Relaxed structures from a DFT study of these cases:
- C on Si's site in NiSi (Pnma)
- interstitial C in NiSi (Pnma)
- off-center C on Ni's site in NiSi (Pnma)

They can include metastable forms and reference structures, such as a clean host or a free molecule. Learned potentials proposed many of the starting structures, and made any amorphous part.

A periodic cell (CNi96Si96), relaxed in r2SCAN:
193
Lattice="-10.2237 10.0283 0 10.2237 10.0283 0 0 -10.0283 -11.1466" pbc="T T T"
Si 0.937 -5.822 -10.664
Si -4.208 -2.504 -10.684
Si 0.917 -2.509 -10.69
Si 6.034 -2.496 -10.679
Si -4.196 0.837 -10.68
Si 0.914 0.829 -10.684
Si 6.017 0.843 -10.675
Si -4.192 4.18 -10.679
Si 0.911 4.173 -10.684
Si 5.995 4.185 -10.68
Si 0.914 7.495 -10.681
Si -9.277 0.927 -10.588
Ni -2.612 -4.178 -10.094
Ni 2.536 -4.168 -10.094
Ni -7.727 -0.827 -10.112
Ni -2.597 -0.835 -10.099
Ni 2.513 -0.839 -10.095
Ni 7.644 -0.821 -10.098
Ni -2.593 2.506 -10.094
Ni 2.512 2.504 -10.092
Ni -7.675 2.551 -10.069
Ni -2.596 5.845 -10.085
Ni 2.514 5.844 -10.094
Ni 7.581 2.54 -10.05
Ni -0.038 9.199 -9.47
Ni -0.038 -4.169 -9.413
Ni -5.159 -0.832 -9.417
Ni -0.04 -0.845 -9.421
Ni 5.075 -0.829 -9.411
Ni -5.14 2.508 -9.406
Ni -0.039 2.501 -9.413
Ni 5.056 2.505 -9.405
Ni -0.042 5.841 -9.404
Ni -5.134 5.858 -9.41
Ni 5.055 5.857 -9.413
Ni -0.042 -7.454 -9.331
Si -1.66 -5.823 -8.793
Si -1.661 -2.511 -8.841
Si 3.489 -2.502 -8.832
Si -6.756 0.84 -8.831
Si -1.639 0.831 -8.828
Si 3.462 0.831 -8.818
Si 8.58 0.856 -8.823
Si -6.724 4.198 -8.806
Si -1.638 4.172 -8.821
Si 3.46 4.176 -8.823
Si -1.643 7.525 -8.83
Si 3.458 7.531 -8.831
Si 1.66 -4.193 -7.91
Si -3.474 -0.836 -7.903
Si 1.639 -0.846 -7.9
Si -8.558 2.522 -7.875
Si -3.461 2.498 -7.894
Si 1.637 2.5 -7.891
Si 6.728 2.507 -7.875
Si -3.459 5.849 -7.886
Si 1.641 5.849 -7.893
Si 6.732 5.846 -7.897
Si -3.458 9.198 -7.903
Si 1.628 9.197 -7.916
Ni 0.04 -2.547 -7.369
Ni 0.042 -5.842 -7.298
Ni -5.072 0.828 -7.309
Ni 0.04 0.827 -7.308
Ni 5.146 0.824 -7.304
Ni -5.048 4.172 -7.297
Ni 0.041 4.174 -7.306
Ni 5.133 4.182 -7.304
Ni -5.06 7.531 -7.304
Ni 0.038 7.525 -7.316
Ni 5.141 7.53 -7.309
Ni 0.039 10.873 -7.312
Ni 2.63 -2.518 -6.651
Ni -2.533 -2.517 -6.644
Ni -2.504 0.829 -6.633
Ni 2.581 0.824 -6.62
Ni -7.608 4.18 -6.616
Ni -2.504 4.165 -6.625
Ni 2.59 4.176 -6.627
Ni 7.688 4.17 -6.619
Ni -2.511 7.526 -6.627
Ni 2.589 7.534 -6.633
Ni -2.516 10.87 -6.624
Ni 2.594 10.857 -6.633
Si -0.936 -4.189 -6.058
Si -0.924 -0.885 -6.103
Si 4.197 -0.837 -6.027
Si -6.014 2.499 -6.035
Si -0.899 2.498 -6.029
Si 4.187 2.498 -6.043
Si -5.998 5.844 -6.041
Si -0.915 5.847 -6.041
Si 4.187 5.862 -6.043
Si -0.916 9.199 -6.044
Si 4.202 9.195 -6.03
Si -0.914 12.542 -6.037
Si 0.939 -2.597 -5.22
Si -4.188 0.826 -5.118
Si 0.884 0.797 -5.099
Si -4.164 4.151 -5.096
Si 0.915 4.184 -5.112
Si 5.994 4.169 -5.116
Si -4.19 7.519 -5.104
Si 0.91 7.528 -5.116
Si 6.035 7.529 -5.108
Si -4.2 10.864 -5.11
Si 0.916 10.86 -5.113
Si 0.915 14.208 -5.115
Ni -2.586 -0.817 -4.517
Ni 2.508 -0.834 -4.51
Ni -2.569 2.441 -4.5
Ni 2.51 2.501 -4.523
Ni -7.685 5.822 -4.531
Ni -2.591 5.844 -4.521
Ni 7.601 5.799 -4.54
Ni 2.514 5.863 -4.523
Ni -2.598 9.199 -4.52
Ni 2.52 9.196 -4.521
Ni -2.599 12.54 -4.523
Ni 2.521 12.53 -4.525
Ni -0.069 -1.063 -3.995
Ni -0.045 15.884 -3.868
Ni -5.133 2.492 -3.837
Ni -0.036 2.513 -3.845
Ni 5.065 2.505 -3.842
Ni -5.145 5.834 -3.846
Ni -0.042 5.854 -3.845
Ni 5.066 5.86 -3.846
Ni -5.158 9.193 -3.837
Ni -0.042 9.193 -3.845
Ni 5.092 9.198 -3.833
Ni -0.036 12.529 -3.845
Si -6.744 4.159 -3.251
Si -1.645 4.16 -3.254
Si 3.477 4.192 -3.261
Si 8.504 7.448 -3.269
Si -6.751 7.491 -3.265
Si -1.646 7.521 -3.254
Si -1.644 10.868 -3.253
Si -1.636 14.2 -3.251
Si -1.449 0.742 -3.18
Si 3.472 0.856 -3.244
Si 3.479 7.532 -3.25
Si 3.476 10.861 -3.247
Si -3.456 2.513 -2.321
Si 1.685 2.572 -2.337
Si 6.734 5.835 -2.321
Si -3.475 5.855 -2.332
Si 1.638 5.859 -2.33
Si -8.409 9.22 -2.306
Si -3.47 9.191 -2.326
Si 1.639 9.19 -2.327
Si 6.792 9.226 -2.311
Si -3.474 12.535 -2.325
Si 1.647 12.527 -2.33
Si 1.629 15.862 -2.336
C 0.015 -0.644 -2.142
Ni -5.073 4.173 -1.735
Ni 0.038 4.195 -1.723
Ni 5.156 4.187 -1.737
Ni -5.078 7.525 -1.734
Ni 0.036 7.518 -1.737
Ni 5.159 7.542 -1.73
Ni -5.065 10.866 -1.727
Ni 0.038 10.863 -1.736
Ni 5.157 10.864 -1.728
Ni 0.04 14.181 -1.737
Ni 0.016 17.46 -1.718
Ni 0.075 1.189 -1.539
Ni -7.621 7.494 -1.055
Ni -2.524 7.518 -1.054
Ni 2.601 7.521 -1.055
Ni 7.692 7.502 -1.061
Ni -2.521 10.861 -1.056
Ni 2.597 10.858 -1.054
Ni -2.515 14.203 -1.054
Ni 2.59 14.204 -1.058
Ni -2.54 4.206 -1.044
Ni 2.615 4.22 -1.049
Ni -7.589 10.934 -1.022
Ni 7.698 10.92 -1.029
Si -6.026 5.845 -0.467
Si -0.918 5.853 -0.455
Si 4.223 5.868 -0.462
Si -6.032 9.199 -0.46
Si -0.917 9.19 -0.471
Si 4.2 9.198 -0.456
Si 9.283 9.247 -0.511
Si -0.916 12.525 -0.461
Si 4.192 12.533 -0.465
Si -6.002 12.562 -0.454
Si -0.92 15.852 -0.449
Si -0.953 2.65 -0.324

A periodic cell (CNi96Si96), relaxed in r2SCAN:
193
Lattice="-10.2237 10.0283 0 10.2237 10.0283 0 0 -10.0283 -11.1466" pbc="T T T"
Si 0.921 -5.855 -10.673
Si -4.191 -2.518 -10.672
Si 0.907 -2.499 -10.685
Si 6.023 -2.499 -10.701
Si -9.296 0.83 -10.671
Si -4.191 0.847 -10.672
Si 0.907 0.828 -10.685
Si 6.023 0.828 -10.701
Si -4.205 4.2 -10.696
Si 0.921 4.183 -10.673
Si 6.019 4.157 -10.696
Si 0.928 7.526 -10.671
Ni -2.595 -4.212 -10.131
Ni 2.509 -4.16 -10.095
Ni -7.691 -0.836 -10.082
Ni -2.593 -0.836 -10.083
Ni 2.513 -0.836 -10.101
Ni 7.63 -0.836 -10.097
Ni -7.7 2.506 -10.084
Ni -2.595 2.541 -10.131
Ni 2.509 2.489 -10.095
Ni 7.629 2.491 -10.099
Ni -2.594 5.866 -10.099
Ni 2.524 5.851 -10.084
Ni -0.027 -7.535 -9.404
Ni -0.039 -4.178 -9.425
Ni -5.126 -0.836 -9.385
Ni -0.063 -0.836 -9.409
Ni 5.073 -0.836 -9.42
Ni -5.166 2.535 -9.432
Ni -0.039 2.507 -9.425
Ni 5.066 2.488 -9.422
Ni 5.058 5.822 -9.432
Ni -5.158 5.869 -9.422
Ni -0.027 5.863 -9.404
Ni -0.031 9.193 -9.409
Si -1.626 -5.867 -8.838
Si -1.649 -2.545 -8.848
Si 3.463 -2.498 -8.819
Si -6.735 0.836 -8.815
Si 3.463 0.826 -8.819
Si 8.585 0.83 -8.82
Si -1.649 0.873 -8.848
Si -6.769 4.2 -8.831
Si -1.626 4.196 -8.838
Si 3.455 4.157 -8.831
Si -1.639 7.527 -8.82
Si 3.489 7.521 -8.815
Si -3.487 2.591 -7.963
Si 6.737 5.766 -7.963
Si 1.611 -4.153 -7.889
Si -3.414 -0.836 -7.88
Si 1.631 -0.836 -7.913
Si -8.564 2.496 -7.889
Si 1.611 2.481 -7.889
Si 6.752 2.492 -7.908
Si -3.472 5.865 -7.908
Si 1.659 5.861 -7.889
Si -3.47 9.193 -7.901
Si 1.653 9.193 -7.891
Ni 0.049 -5.868 -7.308
Ni 0.007 -2.45 -7.27
Ni -5.054 0.842 -7.294
Ni 0.007 0.779 -7.27
Ni 5.146 0.823 -7.306
Ni 5.134 4.136 -7.318
Ni -5.089 4.221 -7.318
Ni 0.049 4.197 -7.308
Ni -5.078 7.534 -7.306
Ni 0.046 7.526 -7.307
Ni 5.17 7.515 -7.294
Ni 0.046 10.859 -7.307
Ni -2.509 -2.694 -6.717
Ni -2.509 1.023 -6.717
Ni 2.57 -2.489 -6.624
Ni 2.57 0.818 -6.624
Ni -7.639 4.202 -6.632
Ni -2.511 4.202 -6.634
Ni 2.585 4.155 -6.632
Ni 7.712 4.155 -6.634
Ni -2.518 7.524 -6.627
Ni 2.626 7.531 -6.618
Ni -2.518 10.861 -6.627
Ni 2.626 10.854 -6.618
Si -6.056 2.547 -6.055
Si 4.168 5.81 -6.055
Si -0.896 -4.196 -6.046
Si 4.189 -0.836 -6.023
Si -0.896 2.525 -6.046
Si 4.181 2.48 -6.031
Si -6.043 5.877 -6.031
Si -0.905 5.864 -6.035
Si -0.909 9.193 -6.034
Si 4.248 9.193 -6.003
Si -0.905 12.522 -6.035
Si -1.131 -0.836 -5.947
Ni -3.372 -0.836 -5.459
Si 0.902 -2.498 -5.107
Si 0.902 0.827 -5.107
Si -4.248 1.102 -5.11
Si 6.028 4.139 -5.129
Si -4.196 4.218 -5.129
Si 0.909 4.173 -5.106
Si 5.975 7.255 -5.11
Si -4.2 7.524 -5.109
Si 0.929 7.525 -5.112
Si -4.2 10.861 -5.109
Si 0.929 10.86 -5.112
Si 0.909 14.212 -5.106
Ni 2.501 -0.836 -4.512
Ni 2.505 2.487 -4.516
Ni -2.576 2.554 -4.507
Ni 2.503 5.833 -4.516
Ni 7.648 5.803 -4.507
Ni -7.719 5.87 -4.516
Ni -2.587 5.862 -4.518
Ni -2.593 9.193 -4.517
Ni 2.528 9.193 -4.522
Ni -2.587 12.523 -4.518
Ni 2.503 12.552 -4.516
C -2.034 -0.836 -3.954
Ni 0.005 -0.836 -3.821
Ni -0.033 2.495 -3.842
Ni 5.075 2.503 -3.833
Ni -5.192 2.612 -3.803
Ni 5.032 5.745 -3.803
Ni -5.149 5.854 -3.833
Ni -0.038 5.856 -3.838
Ni -5.145 9.193 -3.832
Ni -0.032 9.193 -3.84
Ni 5.014 9.193 -3.82
Ni -0.038 12.53 -3.838
Ni -0.033 15.89 -3.842
Si 3.472 7.51 -3.256
Si 3.472 10.875 -3.256
Si 3.479 0.831 -3.239
Si -1.633 0.888 -3.221
Si 3.434 4.146 -3.236
Si -6.79 4.211 -3.236
Si -1.628 4.199 -3.234
Si -6.745 7.526 -3.239
Si -1.639 7.528 -3.247
Si 8.591 7.469 -3.221
Si -1.639 10.857 -3.247
Si -1.628 14.187 -3.234
Si 6.78 9.193 -2.397
Si -3.476 2.521 -2.326
Si 1.646 2.496 -2.312
Si -3.465 5.842 -2.317
Si 6.748 5.836 -2.326
Si 1.642 5.858 -2.318
Si -8.556 9.193 -2.301
Si -3.465 9.193 -2.313
Si 1.642 9.193 -2.328
Si -3.465 12.543 -2.317
Si 1.642 12.527 -2.318
Si 1.646 15.89 -2.312
Ni 5.17 7.518 -1.758
Ni 5.17 10.867 -1.758
Ni 0.051 0.841 -1.716
Ni -5.084 4.187 -1.732
Ni 0.05 4.167 -1.729
Ni 5.139 4.17 -1.732
Ni -5.062 7.52 -1.723
Ni 0.035 7.525 -1.731
Ni -5.062 10.865 -1.723
Ni 0.035 10.861 -1.731
Ni 0.05 14.218 -1.729
Ni 0.051 17.544 -1.716
Ni -2.51 4.164 -1.05
Ni -2.517 7.514 -1.052
Ni 2.594 7.532 -1.055
Ni 7.709 7.525 -1.066
Ni -2.517 10.871 -1.052
Ni 2.594 10.854 -1.055
Ni 7.709 10.86 -1.066
Ni -2.51 14.221 -1.05
Ni 2.592 4.182 -1.048
Ni -7.617 7.527 -1.04
Ni -7.617 10.858 -1.04
Ni 2.592 14.203 -1.048
Si -0.907 5.841 -0.478
Si -6.03 5.85 -0.466
Si 4.192 5.862 -0.473
Si -0.921 9.193 -0.461
Si 4.202 9.193 -0.476
Si 9.314 9.193 -0.463
Si -6.03 12.535 -0.466
Si -0.907 12.545 -0.478
Si 4.192 12.523 -0.473
Si -0.902 2.504 -0.446
Si -6.006 9.193 -0.446
Si -0.902 15.881 -0.446

A periodic cell (CNi95Si96), relaxed in r2SCAN:
192
Lattice="-10.2237 10.0283 0 10.2237 10.0283 0 0 -10.0283 -11.1466" pbc="T T T"
Si 5.932 -2.507 -10.905
Si 0.887 -5.862 -10.674
Si -4.196 -2.507 -10.669
Si -9.302 0.82 -10.69
Si 0.887 0.848 -10.674
Si 6.025 0.811 -10.695
Si -4.203 0.86 -10.678
Si -4.198 4.203 -10.695
Si 0.922 4.195 -10.69
Si 6.021 4.154 -10.678
Si 0.925 7.521 -10.701
Si 0.832 -2.507 -10.595
Ni -2.613 -4.196 -10.079
Ni 7.607 -0.862 -10.135
Ni -7.689 -0.844 -10.093
Ni -2.613 -0.818 -10.079
Ni -7.711 2.515 -10.097
Ni -2.593 2.535 -10.1
Ni 2.512 2.499 -10.097
Ni 7.63 2.479 -10.1
Ni -2.616 5.877 -10.135
Ni 2.535 5.858 -10.093
Ni 2.465 -4.214 -10.044
Ni 2.465 -0.8 -10.044
Ni 5.057 -0.881 -9.452
Ni -5.167 5.896 -9.452
Ni -0.044 -7.553 -9.415
Ni -0.073 -4.204 -9.384
Ni -5.144 -0.823 -9.414
Ni -0.073 -0.81 -9.384
Ni -5.152 2.541 -9.421
Ni -0.044 2.539 -9.415
Ni 5.071 2.473 -9.421
Ni 5.08 5.837 -9.414
Ni -0.024 5.867 -9.418
Ni -0.024 9.176 -9.418
Si -1.648 -5.88 -8.829
Si -1.664 -2.507 -8.816
Si 3.43 -2.507 -8.827
Si -6.75 0.846 -8.843
Si 3.458 0.835 -8.804
Si 8.586 0.793 -8.836
Si -1.648 0.866 -8.829
Si -6.766 4.179 -8.804
Si -1.638 4.221 -8.836
Si 3.474 4.168 -8.843
Si -1.638 7.521 -8.831
Si 3.497 7.521 -8.812
Si 1.614 -4.193 -7.866
Si -3.473 -0.821 -7.878
Si 1.614 -0.822 -7.866
Si -8.585 2.491 -7.896
Si -3.465 2.544 -7.909
Si 1.638 2.523 -7.896
Si 6.759 2.471 -7.909
Si 6.751 5.835 -7.878
Si -3.477 5.876 -7.932
Si 1.663 5.865 -7.899
Si -3.477 9.166 -7.932
Si 1.663 9.177 -7.899
Ni 0.033 -5.883 -7.304
Ni 0.023 -2.507 -7.302
Ni 5.15 0.808 -7.315
Ni -5.067 0.868 -7.343
Ni 0.033 0.869 -7.304
Ni 5.156 4.146 -7.343
Ni -5.074 4.206 -7.315
Ni 0.05 4.214 -7.304
Ni -5.088 7.521 -7.317
Ni 0.053 7.521 -7.303
Ni 5.168 7.521 -7.281
Ni 0.05 10.828 -7.304
Ni -2.53 -2.507 -6.613
Ni 2.579 -2.507 -6.624
Ni 2.587 0.845 -6.614
Ni -2.494 0.875 -6.648
Ni 7.73 4.139 -6.648
Ni -7.637 4.169 -6.614
Ni -2.514 4.219 -6.639
Ni 2.608 4.195 -6.637
Ni -2.516 7.521 -6.629
Ni 2.639 7.521 -6.609
Ni -2.514 10.824 -6.639
Ni 2.608 10.848 -6.637
Si -0.915 -4.194 -6.053
Si -0.915 -0.82 -6.053
Si -6.034 2.517 -6.05
Si 4.189 2.497 -6.05
Si 4.187 -0.841 -6.035
Si -0.898 2.55 -6.039
Si 4.226 5.822 -6.04
Si -6.037 5.855 -6.035
Si -0.9 5.866 -6.014
Si -0.9 9.176 -6.014
Si 4.226 9.22 -6.04
Si -0.898 12.492 -6.039
Si -4.168 0.914 -5.177
Si 6.055 4.101 -5.177
Si 0.901 -2.507 -5.106
Si 0.905 0.851 -5.104
Si -4.197 4.189 -5.115
Si 0.973 4.231 -5.087
Si -4.205 7.521 -5.12
Si 0.937 7.521 -5.105
Si 0.973 10.811 -5.087
Si -4.197 10.853 -5.115
Si 0.905 14.191 -5.104
Si 6.02 7.521 -5.043
Ni -2.587 -0.818 -4.544
Ni 2.511 -0.835 -4.522
Ni -2.578 2.546 -4.529
Ni 2.517 2.517 -4.519
Ni -7.713 5.849 -4.522
Ni 7.637 5.833 -4.544
Ni -2.596 5.864 -4.514
Ni -2.596 9.178 -4.514
Ni -2.578 12.497 -4.529
Ni 2.517 12.525 -4.519
Ni 2.605 5.992 -4.419
Ni 2.605 9.051 -4.419
Ni 5.13 5.705 -3.907
Ni 5.13 9.338 -3.907
Ni -0.047 -0.827 -3.849
Ni -5.153 2.507 -3.845
Ni -0.033 2.538 -3.844
Ni 5.071 2.508 -3.845
Ni -5.153 5.852 -3.841
Ni -0.014 5.864 -3.821
Ni -5.153 9.191 -3.841
Ni -0.014 9.178 -3.821
Ni -0.033 12.504 -3.844
Ni -0.047 15.87 -3.849
Si 3.469 0.838 -3.258
Si -1.64 0.852 -3.259
Si -6.755 4.176 -3.258
Si 3.465 4.206 -3.252
Si -6.757 7.521 -3.253
Si 8.563 7.521 -3.276
Si 3.465 10.836 -3.252
Si -1.64 14.19 -3.259
Si -1.636 4.201 -3.24
Si -1.638 7.521 -3.23
Si -1.636 10.842 -3.24
Si 4.071 7.521 -3.043
Si 6.77 5.822 -2.352
Si 6.77 9.221 -2.352
Si -3.475 2.504 -2.332
Si 1.648 2.516 -2.33
Si -3.471 5.848 -2.318
Si 1.643 5.875 -2.293
Si -8.588 9.193 -2.327
Si -3.471 9.194 -2.318
Si 1.643 9.167 -2.293
Si -3.475 12.538 -2.332
Si 1.648 12.527 -2.33
Si 1.636 15.878 -2.327
Ni 0.029 17.55 -1.751
Ni 0.05 0.844 -1.743
Ni -5.077 4.178 -1.735
Ni 0.041 4.185 -1.726
Ni 5.151 4.2 -1.727
Ni -5.071 7.521 -1.731
Ni 0.026 7.521 -1.698
Ni 5.151 10.842 -1.727
Ni -5.077 10.865 -1.735
Ni 0.041 10.857 -1.726
Ni 0.05 14.198 -1.743
C 4.422 7.521 -1.184
Ni -7.621 7.521 -1.061
Ni 7.717 7.521 -1.109
Ni -7.621 10.869 -1.058
Ni 7.721 10.882 -1.057
Ni -2.503 14.189 -1.057
Ni 2.603 14.202 -1.058
Ni -2.526 4.163 -1.049
Ni 2.577 4.179 -1.048
Ni -2.521 7.521 -1.04
Ni -2.526 10.879 -1.049
Ni 2.577 10.863 -1.048
Ni 2.438 7.521 -0.944
Si -0.907 2.503 -0.466
Si -6.019 5.85 -0.466
Si -6.019 9.192 -0.466
Si 9.32 9.191 -0.473
Si -6.026 12.545 -0.468
Si -0.907 12.54 -0.466
Si 4.198 12.526 -0.468
Si -0.903 15.88 -0.473
Si -0.936 5.835 -0.446
Si 4.117 5.808 -0.431
Si -0.936 9.208 -0.446
Si 4.117 9.235 -0.431

A periodic cell (CNi96Si95), relaxed in r2SCAN:
192
Lattice="-10.2237 10.0283 0 10.2237 10.0283 0 0 -10.0283 -11.1466" pbc="T T T"
Si 0.916 -5.838 -10.69
Si -4.213 -2.507 -10.679
Si 0.906 -2.507 -10.684
Si 6.029 -2.507 -10.673
Si -9.309 0.846 -10.689
Si -4.198 0.84 -10.688
Si 0.916 0.824 -10.69
Si 6.035 0.83 -10.676
Si -4.188 4.184 -10.676
Si 0.914 4.169 -10.689
Si 6.026 4.174 -10.688
Si 0.923 7.521 -10.668
Ni -2.603 -4.166 -10.074
Ni 2.515 -4.173 -10.089
Ni -7.707 -0.827 -10.095
Ni -2.603 -0.848 -10.074
Ni 2.515 -0.841 -10.089
Ni 7.634 -0.835 -10.087
Ni -7.708 2.517 -10.098
Ni -2.592 2.502 -10.094
Ni 2.515 2.498 -10.098
Ni 7.632 2.512 -10.094
Ni -2.59 5.849 -10.087
Ni 2.516 5.841 -10.095
Ni -0.042 -7.509 -9.418
Ni -0.047 -4.173 -9.405
Ni -5.157 -0.818 -9.43
Ni -0.047 -0.841 -9.405
Ni 5.074 -0.836 -9.407
Ni -5.149 2.513 -9.415
Ni -0.042 2.495 -9.418
Ni 5.075 2.501 -9.415
Ni -0.036 5.84 -9.411
Ni 5.067 5.832 -9.43
Ni -5.149 5.851 -9.407
Ni -0.036 9.203 -9.411
Si -1.651 -5.842 -8.814
Si -1.669 -2.507 -8.772
Si 3.47 -2.507 -8.815
Si -6.757 0.845 -8.826
Si -1.651 0.827 -8.814
Si 3.47 0.833 -8.821
Si 8.581 0.842 -8.822
Si -6.754 4.181 -8.821
Si -1.642 4.172 -8.822
Si 3.467 4.17 -8.826
Si -1.635 7.521 -8.823
Si 3.474 7.521 -8.843
Si 1.641 -4.176 -7.89
Si -3.501 -0.846 -7.879
Si 1.641 -0.838 -7.89
Si -8.589 2.514 -7.9
Si -3.467 2.502 -7.895
Si 1.635 2.5 -7.9
Si 6.757 2.512 -7.895
Si -3.469 5.847 -7.89
Si 1.643 5.841 -7.895
Si 6.723 5.86 -7.879
Si -3.469 9.196 -7.89
Si 1.643 9.202 -7.895
Ni 0.033 -5.839 -7.3
Ni 0.024 -2.507 -7.299
Ni -5.076 0.846 -7.31
Ni 0.033 0.825 -7.3
Ni 5.152 0.844 -7.303
Ni -5.072 4.17 -7.303
Ni 0.035 4.169 -7.305
Ni 5.148 4.168 -7.31
Ni -5.07 7.521 -7.303
Ni 0.046 7.521 -7.312
Ni 5.115 7.521 -7.341
Ni 0.035 10.873 -7.305
Ni 2.603 -2.507 -6.622
Ni -2.528 0.824 -6.618
Ni 2.595 0.841 -6.624
Ni -7.629 4.173 -6.624
Ni -2.518 4.173 -6.623
Ni 2.593 4.17 -6.628
Ni 7.695 4.19 -6.618
Ni -2.516 7.521 -6.625
Ni 2.601 7.521 -6.635
Ni -2.518 10.87 -6.623
Ni 2.593 10.873 -6.628
Ni -2.681 -2.507 -6.503
Si 4.192 5.86 -6.085
Si 4.192 9.182 -6.085
Si -0.929 -4.167 -6.029
Si -0.929 -0.847 -6.029
Si 4.201 -0.83 -6.036
Si -6.018 2.499 -6.028
Si -0.922 2.497 -6.034
Si 4.205 2.515 -6.028
Si -6.022 5.844 -6.036
Si -0.915 5.85 -6.039
Si -0.915 9.192 -6.039
Si -0.922 12.546 -6.034
Si 0.914 -2.507 -5.114
Si -4.215 0.765 -5.085
Si 0.917 0.836 -5.104
Si -4.199 4.167 -5.102
Si 0.907 4.181 -5.112
Si 6.009 4.249 -5.085
Si -4.197 7.521 -5.107
Si 0.917 7.521 -5.116
Si -4.199 10.875 -5.102
Si 0.907 10.862 -5.112
Si 0.917 14.206 -5.104
C 6.329 7.521 -5.001
Ni -2.617 -0.919 -4.52
Ni 2.52 -0.831 -4.518
Ni -2.605 2.485 -4.519
Ni 2.521 2.531 -4.519
Ni -7.704 5.845 -4.518
Ni -2.598 5.847 -4.519
Ni 2.532 5.849 -4.538
Ni 7.607 5.934 -4.52
Ni -2.598 9.196 -4.519
Ni 2.532 9.194 -4.538
Ni 2.521 12.512 -4.519
Ni -2.605 12.558 -4.519
Ni 5.19 6.167 -3.993
Ni 5.19 8.875 -3.993
Ni -0.033 -0.841 -3.833
Ni -5.151 2.477 -3.843
Ni -0.042 2.504 -3.84
Ni 5.073 2.538 -3.843
Ni -5.153 5.849 -3.841
Ni -0.047 5.854 -3.845
Ni -5.153 9.193 -3.841
Ni -0.047 9.188 -3.845
Ni -0.042 12.538 -3.84
Ni -0.033 15.884 -3.833
Si -1.649 0.807 -3.267
Si 3.474 0.852 -3.259
Si -6.75 4.162 -3.259
Si -1.647 4.171 -3.258
Si 3.528 4.234 -3.281
Si -6.755 7.521 -3.252
Si 3.528 10.809 -3.281
Si -1.647 10.871 -3.258
Si -1.649 14.236 -3.267
Si -1.651 7.521 -3.248
Si 3.43 7.521 -3.236
Si 8.615 7.521 -3.199
Si -3.473 2.495 -2.327
Si 1.645 2.522 -2.331
Si -3.475 5.847 -2.322
Si 1.643 5.849 -2.34
Si 6.751 5.874 -2.319
Si -8.571 9.202 -2.32
Si -3.475 9.195 -2.322
Si 1.643 9.194 -2.34
Si 6.751 9.169 -2.319
Si -3.473 12.547 -2.327
Si 1.645 12.521 -2.331
Si 1.653 15.869 -2.32
Ni 0.038 0.837 -1.74
Ni -5.072 4.166 -1.741
Ni 0.037 4.189 -1.737
Ni 5.159 4.203 -1.732
Ni -5.077 7.521 -1.734
Ni 0.034 7.521 -1.735
Ni 5.157 7.521 -1.719
Ni 5.159 10.839 -1.732
Ni -5.072 10.876 -1.741
Ni 0.037 10.854 -1.737
Ni 0.038 14.206 -1.74
Ni 0.067 17.55 -1.714
Ni -2.518 4.176 -1.057
Ni 2.602 4.19 -1.065
Ni -7.624 7.521 -1.052
Ni 2.591 7.521 -1.054
Ni -7.626 10.881 -1.058
Ni -2.518 10.866 -1.057
Ni 2.602 10.852 -1.065
Ni 7.705 10.855 -1.064
Ni -2.519 14.216 -1.064
Ni 2.597 14.189 -1.058
Ni -2.525 7.521 -1.048
Ni 7.723 7.521 -1.028
Si -0.915 2.509 -0.472
Si -6.029 5.839 -0.473
Si -0.924 5.854 -0.455
Si 4.199 5.855 -0.453
Si -6.029 9.204 -0.473
Si -0.924 9.188 -0.455
Si 4.199 9.187 -0.453
Si 9.318 9.198 -0.457
Si -6.021 12.549 -0.466
Si -0.915 12.533 -0.472
Si 4.203 12.522 -0.466
Si -0.906 15.872 -0.457
